Relaxed point defects in Ta49Si12Ni11 (P422)

Each is one defect in a periodic cell, named by the atoms that it adds and removes. Nearby atoms may have rearranged, and its site needn't be the most stable one. Unless it was free, the lattice is the bulk crystal's, which may come from another functional.

One Ta vacancy (Ni11Si12Ta48), relaxed in r2SCAN:
71
Lattice="8.7555 0 0 0 8.7555 0 0 0 14.9462" pbc="T T T"
Ta 2.169 0.781 1.236
Ta 5.193 2.199 1.228
Ta 7.983 2.169 1.235
Ta 2.196 3.571 1.229
Ta 6.563 5.196 1.228
Ta 0.776 6.596 1.234
Ta 3.566 6.567 1.229
Ta 6.595 7.987 1.235
Si 0.003 0.006 2.539
Ni 4.38 0.005 2.462
Ni 0.002 4.383 2.462
Si 4.38 4.383 2.48
Ta 6.555 0.806 3.737
Ta 0.803 2.209 3.737
Ta 3.584 2.184 3.713
Ta 6.579 3.587 3.713
Ta 2.18 5.178 3.713
Ta 5.175 6.582 3.713
Ta 7.956 6.558 3.737
Ta 2.205 7.959 3.737
Ni 0.002 0.005 4.974
Si 4.38 0.005 4.98
Si 0.001 4.383 4.98
Ni 4.38 4.383 4.962
Ta 2.191 0.803 6.215
Ta 5.175 2.197 6.215
Ta 7.959 2.194 6.215
Ta 2.193 3.587 6.214
Ta 6.565 5.178 6.215
Ta 0.8 6.571 6.215
Ta 3.584 6.569 6.215
Ta 6.568 7.962 6.215
Si 0.002 0.005 7.461
Ni 4.379 0.005 7.462
Ni 0.002 4.383 7.462
Si 4.379 4.383 7.462
Ta 6.567 0.802 8.708
Ta 0.799 2.194 8.708
Ta 3.584 2.196 8.709
Ta 6.565 3.586 8.709
Ta 2.193 5.178 8.709
Ta 5.175 6.569 8.709
Ta 7.959 6.571 8.708
Ta 2.191 7.962 8.708
Ni 0.001 0.004 9.949
Si 4.379 0.004 9.943
Si 0.001 4.382 9.943
Ni 4.379 4.382 9.962
Ta 2.204 0.806 11.186
Ta 5.174 2.183 11.211
Ta 7.955 2.207 11.186
Ta 2.179 3.587 11.21
Ta 6.578 5.177 11.211
Ta 0.803 6.557 11.185
Ta 3.584 6.582 11.211
Ta 6.554 7.958 11.186
Si 0.001 0.004 12.384
Si 4.379 4.382 12.444
Ni 4.379 0.005 12.462
Ni 0.002 4.382 12.461
Ta 6.593 0.779 13.687
Ta 0.775 2.168 13.688
Ta 3.566 2.199 13.696
Ta 6.563 3.569 13.695
Ta 2.195 5.196 13.695
Ta 5.193 6.565 13.695
Ta 7.983 6.594 13.687
Ta 2.166 7.987 13.689
Si 4.381 0.004 14.935
Si 0.002 4.382 14.935
Ni 4.379 4.383 14.935
